Relaxed structures: P4/mmm Ba2Nb5O9(001) on P63/mmc LiO(10-10)

4 cells of Ba2Nb5O9(001) on 3 of LiO(10-10), with [010] along [1-21-3]; the film is strained by +4.9% and −3.5% in the plane and −0.2% along its normal. The learned potential PET-MAD placed the film on the substrate, for up to three pairs of terminations. DFT then relaxed up to 6 Å on each side of the interface, with the rest of the substrate held and the rest of the film rigid, and the same atoms of each slab alone.

The interface (8 Ba, 72 Li, 20 Nb and 108 O atoms), relaxed in r2SCAN+rVV10:
208
Lattice="3.1005 7.5624 0 -9.3014 0 0 0 0 43.2" pbc="T T F"
Li -4.641 5.667 7.286
Li -1.54 5.667 7.286
Li 1.56 5.667 7.286
O -6.191 4.896 8.007
O -3.091 4.896 8.007
O 0.01 4.896 8.007
O -6.191 6.44 8.001
O -3.09 6.44 8.001
O 0.01 6.44 8.001
Li -7.753 0.038 8.973
Li -4.652 0.038 8.973
Li -1.552 0.038 8.973
Li -7.757 3.739 8.979
Li -4.657 3.739 8.979
Li -1.556 3.739 8.979
O -6.2 1.125 9.723
O -3.1 1.125 9.723
O 0.001 1.125 9.723
O -6.201 2.65 9.721
O -3.101 2.65 9.721
O 0 2.65 9.721
Li -6.198 5.669 9.791
Li -3.098 5.669 9.791
Li 0.003 5.669 9.791
Li -7.75 1.89 10.62
Li -4.65 1.89 10.62
Li -1.549 1.89 10.62
O -4.648 4.907 10.664
O -1.548 4.907 10.664
O 1.553 4.907 10.664
O -4.649 6.433 10.661
O -1.548 6.433 10.661
O 1.552 6.433 10.661
Li -6.2 0.026 11.545
Li -3.1 0.026 11.545
Li 0.001 0.026 11.545
Li -6.204 3.757 11.55
Li -3.103 3.757 11.55
Li -0.003 3.757 11.55
O -7.751 1.121 12.434
O -4.651 1.121 12.434
O -1.55 1.121 12.434
O -7.751 2.66 12.434
O -4.651 2.66 12.434
O -1.55 2.66 12.434
Li -4.651 5.672 12.434
Li -1.55 5.672 12.434
Li 1.55 5.672 12.434
Li -6.201 1.891 13.329
Li -3.1 1.891 13.329
Li 0 1.891 13.329
O -6.201 4.902 13.329
O -3.1 4.902 13.329
O 0 4.902 13.329
O -6.201 6.441 13.329
O -3.1 6.441 13.329
O 0 6.441 13.329
Li -7.751 0 14.224
Li -4.651 0 14.224
Li -1.55 0 14.224
Li -4.651 3.781 14.224
Li -1.55 3.781 14.224
Li 1.55 3.781 14.224
O -6.201 1.121 15.119
O -3.1 1.121 15.119
O 0 1.121 15.119
O -6.201 2.66 15.119
O -3.1 2.66 15.119
O 0 2.66 15.119
Li -6.201 5.672 15.119
Li -3.1 5.672 15.119
Li 0 5.672 15.119
Li -7.751 1.891 16.014
Li -4.651 1.891 16.014
Li -1.55 1.891 16.014
O -4.651 4.902 16.014
O -1.55 4.902 16.014
O 1.55 4.902 16.014
O -4.651 6.441 16.014
O -1.55 6.441 16.014
O 1.55 6.441 16.014
Li -6.201 0 16.909
Li -3.1 0 16.909
Li 0 0 16.909
Li -6.201 3.781 16.909
Li -3.1 3.781 16.909
Li 0 3.781 16.909
O -7.751 1.121 17.804
O -4.651 1.121 17.804
O -1.55 1.121 17.804
O -7.751 2.66 17.804
O -4.651 2.66 17.804
O -1.55 2.66 17.804
Li -4.651 5.672 17.804
Li -1.55 5.672 17.804
Li 1.55 5.672 17.804
O -6.187 4.91 18.649
O -3.086 4.894 18.623
O -3.074 6.429 18.633
Li -6.217 1.889 18.679
Li -3.096 1.877 18.731
Li 0 1.886 18.734
O 0.004 4.907 18.707
O -6.213 6.443 18.676
O 0.005 6.432 18.774
Li -7.756 0.043 19.595
Li -4.663 0.016 19.586
Li -4.637 3.737 19.561
Li 1.524 3.739 19.598
Li -1.496 3.783 19.612
Li -1.53 0.022 19.661
Li -2.989 5.632 20.31
O -6.307 2.619 20.422
Li -6.156 5.633 20.389
O -6.304 1.105 20.452
O -0.063 2.646 20.549
O -3.17 1.061 20.55
O -0.065 1.123 20.582
O -3.188 2.587 20.567
Li 0.063 5.856 20.614
O -4.521 6.258 21.204
Li -4.817 1.805 21.334
O -4.577 4.748 21.278
O 1.67 4.938 21.324
O -1.478 4.902 21.351
Li -1.618 1.84 21.499
O -1.604 6.411 21.549
O 1.691 6.433 21.582
Li -6.194 3.784 21.955
Li 0.18 4.026 22.026
Li -6.442 0.139 22.109
Li -8.356 1.827 22.076
Li -5.866 7.024 22.247
Li -3.062 5.347 22.373
Li -3.348 3.189 22.543
Li -3.213 0.383 22.576
O -5.245 2.534 23.099
O -5.036 1.049 23.236
O -2.136 1.818 23.329
O -7.863 0.375 23.405
O 0.707 3.171 23.58
Li -6.981 1.969 23.922
Li -1.384 3.524 23.856
O -2.947 4.576 23.962
Ba -0.418 1.022 24.964
Ba -3.02 6.713 25.088
Ba -3.949 2.71 25.29
Ba 1.258 4.669 25.359
O -6.746 1.892 25.852
O -1.158 3.47 25.921
O -5.375 5.304 25.883
O 0.224 7.205 25.853
Nb 0.038 7.513 27.646
O -4.795 0.693 27.739
Nb -6.92 1.878 27.68
Nb -1.474 3.749 27.698
O -3.216 4.46 27.738
Nb -5.395 5.642 27.673
O -4.435 7.341 27.699
O -2.153 1.656 27.781
O 2.186 6.371 27.833
O 0.661 2.595 27.857
O -6.02 3.575 27.942
O -0.554 5.437 27.863
Ba -0.266 0.796 29.735
O -6.749 1.581 29.735
Ba -4.122 2.678 29.739
O -1.341 3.498 29.733
O -5.183 5.459 29.735
Ba -2.588 6.487 29.727
O 0.197 7.325 29.728
Ba 1.301 4.585 29.765
O -4.861 0.733 31.711
O -2.149 1.677 31.699
O 0.565 2.624 31.711
O -6.024 3.568 31.699
O -3.311 4.514 31.711
O -0.599 5.459 31.699
O 2.115 6.405 31.711
O -4.474 7.349 31.699
Nb -6.796 1.677 31.818
Nb -1.371 3.568 31.818
Nb -5.246 5.458 31.818
Nb 0.18 7.349 31.818
O -0.207 0.729 33.767
O -4.082 2.62 33.767
O 1.343 4.511 33.767
O -2.532 6.401 33.767
Nb -4.858 0.729 33.873
Nb -2.148 1.675 33.858
Nb 0.567 2.62 33.873
Nb -6.024 3.566 33.858
Nb -3.308 4.511 33.873
Nb -0.598 5.456 33.858
Nb 2.118 6.401 33.873
Nb -4.474 7.347 33.858
Nb -6.791 1.68 35.807
Nb -1.365 3.571 35.807
Nb -5.241 5.462 35.807
Nb 0.185 7.352 35.807
O -4.86 0.737 35.902
O -2.15 1.68 35.935
O 0.566 2.627 35.902
O -6.026 3.57 35.935
O -3.31 4.518 35.902
O -0.6 5.461 35.935
O 2.116 6.408 35.902
O -4.476 7.351 35.935

The strained slab of P4/mmm Ba2Nb5O9(001) alone (8 Ba, 20 Nb and 36 O atoms), relaxed in r2SCAN+rVV10:
64
Lattice="3.1005 7.5624 0 -9.3014 0 0 0 0 24" pbc="T T F"
O -6.794 1.648 6.929
O -1.366 3.535 6.929
O -5.24 5.425 6.929
O 0.183 7.318 6.928
Ba -0.217 0.721 7.038
Ba -4.091 2.61 7.037
Ba 1.334 4.498 7.037
Ba -2.543 6.39 7.037
O -4.859 0.708 8.851
Nb -6.801 1.656 8.872
O -2.151 1.655 8.866
O 0.567 2.599 8.852
O -6.026 3.545 8.866
Nb -1.377 3.548 8.873
O -3.308 4.489 8.852
Nb -5.253 5.438 8.872
O -0.601 5.436 8.866
O 2.118 6.379 8.851
O -4.476 7.327 8.865
Nb 0.174 7.328 8.872
O -6.796 1.652 10.844
O -1.37 3.542 10.845
O -5.246 5.433 10.844
O 0.18 7.323 10.844
Ba -0.212 0.71 11.005
Ba -4.086 2.6 11.005
Ba 1.34 4.489 11.004
Ba -2.536 6.381 11.005
O -4.861 0.708 12.875
O -2.149 1.653 12.863
O 0.565 2.599 12.875
O -6.025 3.543 12.863
O -3.311 4.489 12.875
O -0.599 5.434 12.863
O 2.115 6.38 12.875
O -4.474 7.324 12.863
Nb -6.797 1.652 12.982
Nb -1.371 3.543 12.982
Nb -5.247 5.433 12.982
Nb 0.179 7.324 12.982
O -0.207 0.704 14.931
O -4.083 2.595 14.931
O 1.343 4.486 14.931
O -2.532 6.376 14.931
Nb -4.859 0.704 15.037
Nb -2.149 1.65 15.022
Nb 0.567 2.595 15.037
Nb -6.024 3.541 15.022
Nb -3.308 4.486 15.037
Nb -0.598 5.431 15.022
Nb 2.117 6.376 15.037
Nb -4.474 7.322 15.022
Nb -6.792 1.655 16.971
Nb -1.366 3.546 16.971
Nb -5.241 5.437 16.971
Nb 0.185 7.327 16.971
O -4.86 0.712 17.066
O -2.151 1.655 17.099
O 0.565 2.602 17.066
O -6.026 3.545 17.099
O -3.31 4.493 17.066
O -0.6 5.436 17.099
O 2.116 6.383 17.066
O -4.476 7.327 17.099

The interface (8 Ba, 72 Li, 20 Nb and 108 O atoms), relaxed in r2SCAN+rVV10:
208
Lattice="3.1005 7.5624 0 -9.3014 0 0 0 0 43.2" pbc="T T F"
Li -4.641 5.667 7.207
Li -1.54 5.667 7.207
Li 1.56 5.667 7.207
O -6.191 4.896 7.928
O -3.091 4.896 7.928
O 0.01 4.896 7.928
O -6.191 6.44 7.922
O -3.09 6.44 7.922
O 0.01 6.44 7.922
Li -7.753 0.038 8.894
Li -4.652 0.038 8.894
Li -1.552 0.038 8.894
Li -7.757 3.739 8.9
Li -4.657 3.739 8.9
Li -1.556 3.739 8.9
O -6.2 1.125 9.644
O -3.1 1.125 9.644
O 0.001 1.125 9.644
O -6.201 2.65 9.642
O -3.101 2.65 9.642
O 0 2.65 9.642
Li -6.198 5.669 9.712
Li -3.098 5.669 9.712
Li 0.003 5.669 9.712
Li -7.75 1.89 10.541
Li -4.65 1.89 10.541
Li -1.549 1.89 10.541
O -4.648 4.907 10.585
O -1.548 4.907 10.585
O 1.553 4.907 10.585
O -4.649 6.433 10.582
O -1.548 6.433 10.582
O 1.552 6.433 10.582
Li -6.2 0.026 11.466
Li -3.1 0.026 11.466
Li 0.001 0.026 11.466
Li -6.204 3.757 11.471
Li -3.103 3.757 11.471
Li -0.003 3.757 11.471
O -7.751 1.121 12.355
O -4.651 1.121 12.355
O -1.55 1.121 12.355
O -7.751 2.66 12.355
O -4.651 2.66 12.355
O -1.55 2.66 12.355
Li -4.651 5.672 12.355
Li -1.55 5.672 12.355
Li 1.55 5.672 12.355
Li -6.201 1.891 13.25
Li -3.1 1.891 13.25
Li 0 1.891 13.25
O -6.201 4.902 13.25
O -3.1 4.902 13.25
O 0 4.902 13.25
O -6.201 6.441 13.25
O -3.1 6.441 13.25
O 0 6.441 13.25
Li -7.751 0 14.145
Li -4.651 0 14.145
Li -1.55 0 14.145
Li -4.651 3.781 14.145
Li -1.55 3.781 14.145
Li 1.55 3.781 14.145
O -6.201 1.121 15.04
O -3.1 1.121 15.04
O 0 1.121 15.04
O -6.201 2.66 15.04
O -3.1 2.66 15.04
O 0 2.66 15.04
Li -6.201 5.672 15.04
Li -3.1 5.672 15.04
Li 0 5.672 15.04
Li -7.751 1.891 15.935
Li -4.651 1.891 15.935
Li -1.55 1.891 15.935
O -4.651 4.902 15.935
O -1.55 4.902 15.935
O 1.55 4.902 15.935
O -4.651 6.441 15.935
O -1.55 6.441 15.935
O 1.55 6.441 15.935
Li -6.201 0 16.83
Li -3.1 0 16.83
Li 0 0 16.83
Li -6.201 3.781 16.83
Li -3.1 3.781 16.83
Li 0 3.781 16.83
O -7.751 1.121 17.725
O -4.651 1.121 17.725
O -1.55 1.121 17.725
O -7.751 2.66 17.725
O -4.651 2.66 17.725
O -1.55 2.66 17.725
Li -4.651 5.672 17.725
Li -1.55 5.672 17.725
Li 1.55 5.672 17.725
Li -6.204 1.886 18.646
Li -3.1 1.88 18.636
Li -0.004 1.891 18.602
O -6.202 4.904 18.584
O -3.082 4.909 18.613
O 0.001 4.911 18.628
O -6.196 6.433 18.583
O -3.089 6.437 18.632
O -0.009 6.44 18.619
Li -4.623 3.812 19.474
Li -1.545 3.775 19.534
Li 1.546 3.775 19.535
Li -4.654 7.533 19.516
Li 1.553 7.53 19.483
Li -4.653 0.026 19.559
O -0.068 1.119 20.329
Li -6.187 5.69 20.345
O -3.158 1.101 20.441
Li -3.033 5.745 20.433
Li -0.007 5.708 20.397
O -6.206 1.097 20.472
O -6.255 2.62 20.459
O -3.105 2.626 20.465
O -0.059 2.641 20.456
O -4.609 4.867 21.171
O 1.597 6.379 21.24
Li -7.863 1.741 21.307
Li -1.57 1.714 21.291
O 1.612 4.862 21.292
O -4.652 6.367 21.269
Li -4.681 1.89 21.391
O -1.547 4.887 21.372
O -1.496 6.414 21.453
Li -6.044 3.939 21.985
Li -3.188 3.933 21.987
Li 0.045 3.993 22.026
Li -6.569 0 22.297
Li -6.072 7.24 22.331
Li 0.227 7.21 22.32
O -7.995 0.994 22.96
O -1.992 1.241 23.135
O -4.703 2.972 23.07
O -1.454 0.038 23.844
Li -0.189 1.591 23.771
O -5.207 1.788 23.849
O 0.212 3.572 23.832
Li -7.169 2.183 23.955
Li -3.318 2.033 24.147
Nb -0.028 3.856 25.592
O -3.337 0.968 25.885
O -0.646 1.902 25.873
O -7.192 2.741 25.876
O -4.477 3.739 25.887
O -1.797 4.658 25.858
O 0.861 5.6 25.921
Nb -3.838 5.678 25.93
O -5.715 6.56 25.882
O -2.966 7.492 25.861
Nb 1.653 7.531 25.922
Nb -5.313 1.848 25.959
Nb -3.325 0.891 27.933
Nb -0.633 1.862 27.93
Nb -7.211 2.759 27.93
Nb -4.544 3.762 27.928
Nb -5.708 6.569 27.92
Nb -2.996 7.5 27.921
O -8.024 0.895 27.977
O -2.579 2.806 27.963
O -6.5 4.675 27.969
Nb -1.874 4.717 27.998
Nb 0.866 5.62 27.987
O -1.053 6.579 27.973
Nb -5.317 1.859 29.924
Nb 0.126 3.737 29.941
Nb -3.769 5.634 29.948
Nb 1.658 7.532 29.927
O -3.369 0.909 30.068
O -0.656 1.86 30.072
O -7.255 2.797 30.079
O -4.542 3.742 30.072
O -1.832 4.691 30.093
O 0.884 5.63 30.109
O -5.71 6.584 30.067
O -2.988 7.526 30.062
Ba -8.029 0.912 31.945
Ba -2.603 2.802 31.945
Ba -6.479 4.693 31.945
Ba -1.053 6.584 31.945
O -5.316 1.852 32.091
O 0.11 3.743 32.091
O -3.766 5.633 32.091
O 1.66 7.524 32.091
O -3.378 0.911 34.085
Nb -5.317 1.856 34.065
O -0.664 1.853 34.069
O -7.253 2.801 34.085
O -4.54 3.744 34.069
Nb 0.109 3.746 34.065
O -1.828 4.692 34.085
Nb -3.766 5.637 34.065
O 0.886 5.635 34.069
O -5.703 6.582 34.085
O -2.99 7.525 34.069
Nb 1.659 7.527 34.065
Ba -8.027 0.916 35.89
Ba -2.602 2.807 35.89
Ba -6.477 4.698 35.89
Ba -1.051 6.588 35.89
O -5.316 1.847 36.031
O 0.11 3.738 36.031
O -3.766 5.629 36.031
O 1.66 7.519 36.031

The strained slab of P4/mmm Ba2Nb5O9(001) alone (8 Ba, 20 Nb and 36 O atoms), relaxed in r2SCAN+rVV10:
64
Lattice="3.1005 7.5624 0 -9.3014 0 0 0 0 24" pbc="T T F"
O -0.69 1.837 6.935
O -4.565 3.728 6.935
O 0.862 5.618 6.935
O -3.014 7.509 6.934
O -3.403 0.892 6.96
Nb -5.335 1.836 7.045
O -7.278 2.784 6.96
Nb 0.087 3.728 7.043
O -1.853 4.673 6.96
Nb -3.793 5.621 7.044
O -5.729 6.564 6.96
Nb 1.638 7.509 7.046
Nb -3.405 0.892 8.989
Nb -0.691 1.841 8.992
Nb -7.28 2.783 8.988
Nb -4.566 3.728 8.992
Nb -1.85 4.671 8.987
Nb 0.86 5.615 8.992
Nb -5.724 6.561 8.99
Nb -3.015 7.509 8.991
O -8.053 0.891 9.067
O -2.627 2.782 9.067
O -6.503 4.673 9.067
O -1.077 6.563 9.066
Nb -5.339 1.836 11.013
Nb 0.086 3.727 11.013
Nb -3.79 5.618 11.013
Nb 1.636 7.509 11.013
O -3.403 0.892 11.146
O -0.69 1.837 11.131
O -7.278 2.783 11.146
O -4.565 3.727 11.131
O -1.852 4.673 11.146
O 0.861 5.618 11.131
O -5.728 6.564 11.146
O -3.015 7.508 11.131
Ba -8.054 0.893 13.008
Ba -2.628 2.784 13.008
Ba -6.503 4.675 13.008
Ba -1.077 6.565 13.008
O -5.341 1.834 13.154
O 0.085 3.725 13.154
O -3.79 5.615 13.154
O 1.635 7.506 13.154
O -3.402 0.892 15.148
Nb -5.341 1.837 15.127
O -0.689 1.835 15.132
O -7.278 2.783 15.148
O -4.565 3.726 15.132
Nb 0.085 3.728 15.127
O -1.852 4.673 15.148
Nb -3.791 5.618 15.127
O 0.861 5.616 15.132
O -5.728 6.564 15.148
O -3.015 7.507 15.132
Nb 1.635 7.509 15.127
Ba -8.052 0.898 16.953
Ba -2.626 2.789 16.953
Ba -6.502 4.679 16.953
Ba -1.076 6.57 16.953
O -5.341 1.829 17.094
O 0.085 3.72 17.094
O -3.791 5.61 17.094
O 1.635 7.501 17.094
